Relaxed crystal structures

LaRhO3 (Pnma), relaxed in PBE:
{"group": "Pnma", "cell": {"a": 5.848, "b": 7.928, "c": 5.514}, "sites": [["La", "4c", 0.0685, 0.25, 0.4807], ["Rh", "4a", 0, 0, 0], ["O", "4c", 0.4712, 0.25, 0.6026], ["O", "8d", 0.1988, 0.5514, 0.691]]}

La2ZnPtO6 (P21/c), relaxed in PBE:
{"group": "P2_1/n", "cell": {"a": 5.61, "b": 5.817, "c": 7.967, "beta": 89.92}, "sites": [["La", "4e", 0.4857, 0.0579, 0.2506], ["Zn", "2a", 0, 0, 0], ["Pt", "2d", 0, 0, 0.5], ["O", "4e", 0.9048, 0.9716, 0.2529], ["O", "4e", 0.2049, 0.3011, 0.049], ["O", "4e", 0.6945, 0.2086, 0.9485]]}

La2O2Te (I4/mmm), relaxed in PBE:
{"group": "I4/mmm", "cell": {"a": 4.138, "c": 13.209}, "sites": [["La", "4e", 0, 0, 0.3408], ["O", "4d", 0, 0.5, 0.25], ["Te", "2a", 0, 0, 0]]}

LaAuO3 (Pbcm), relaxed in PBE:
{"group": "Pbcm", "cell": {"a": 4.076, "b": 13.254, "c": 5.731}, "sites": [["La", "4d", 0.7634, 0.081, 0.75], ["Au", "4d", 0.4231, 0.1701, 0.25], ["O", "4c", 0.6632, 0.25, 0], ["O", "8e", 0.2434, 0.0783, 0.005]]}

La4SbO4I (Cmmm), relaxed in PBE:
{"group": "Cmmm", "cell": {"a": 13.277, "b": 5.885, "c": 5.889}, "sites": [["La", "4g", 0.3368, 0, 0], ["La", "4h", 0.1588, 0, 0.5], ["O", "8m", 0.25, 0.25, 0.255], ["Sb", "2a", 0, 0, 0], ["I", "2c", 0.5, 0, 0.5]]}

Rb2LaIO6 (Fm-3m), relaxed in PBE:
{"group": "Fm-3m", "cell": {"a": 8.652}, "sites": [["Rb", "8c", 0.25, 0.25, 0.25], ["La", "4b", 0.5, 0.5, 0.5], ["I", "4a", 0, 0, 0], ["O", "24e", 0.2222, 0, 0]]}

BaLa2PdO5 (P4/mbm), relaxed in PBE:
{"group": "P4/mbm", "cell": {"a": 6.922, "c": 5.976}, "sites": [["Ba", "2a", 0, 0, 0], ["La", "4h", 0.176, 0.676, 0.5], ["Pd", "2d", 0, 0.5, 0], ["O", "2b", 0, 0, 0.5], ["O", "8k", 0.3584, 0.8584, 0.2455]]}

LaTiO2N (P212121), relaxed in PBE:
{"group": "P2_12_12_1", "cell": {"a": 5.678, "b": 7.834, "c": 5.664}, "sites": [["La", "4a", 0.029, 0.2602, 0.7439], ["Ti", "4a", 0.0194, 0.0006, 0.2357], ["O", "4a", 0.4825, 0.2526, 0.8247], ["O", "4a", 0.2245, 0.5467, 0.9521], ["N", "4a", 0.7717, 0.4662, 0.5126]]}

LaOS (Cmce), relaxed in PBE:
{"group": "Cmce", "cell": {"a": 13.343, "b": 5.953, "c": 5.948}, "sites": [["La", "8d", 0.3388, 0, 0], ["O", "8e", 0.25, 0.2553, 0.25], ["S", "8f", 0, 0.1258, 0.1261]]}

LiLa2BiO6 (P21/c), relaxed in PBE:
{"group": "P2_1/n", "cell": {"a": 5.732, "b": 5.989, "c": 8.258, "beta": 91.04}, "sites": [["La", "4e", 0.481, 0.0591, 0.2522], ["Li", "2a", 0, 0, 0], ["Bi", "2d", 0, 0, 0.5], ["O", "4e", 0.8847, 0.9534, 0.2555], ["O", "4e", 0.201, 0.3075, 0.0554], ["O", "4e", 0.6899, 0.2067, 0.9355]]}

La2Pd2O5 (P42/m), relaxed in PBE:
{"group": "P4_2/m", "cell": {"a": 6.751, "c": 5.655}, "sites": [["La", "4j", 0.262, 0.1087, 0], ["Pd", "4j", 0.3102, 0.5947, 0], ["O", "8k", 0.201, 0.4049, 0.2578], ["O", "2e", 0, 0, 0.25]]}

La4BiO4I (Cmmm), relaxed in PBE:
{"group": "Cmmm", "cell": {"a": 13.353, "b": 5.912, "c": 5.921}, "sites": [["La", "4g", 0.3354, 0, 0], ["La", "4h", 0.1601, 0, 0.5], ["O", "8m", 0.25, 0.25, 0.2552], ["Bi", "2a", 0, 0, 0], ["I", "2c", 0.5, 0, 0.5]]}
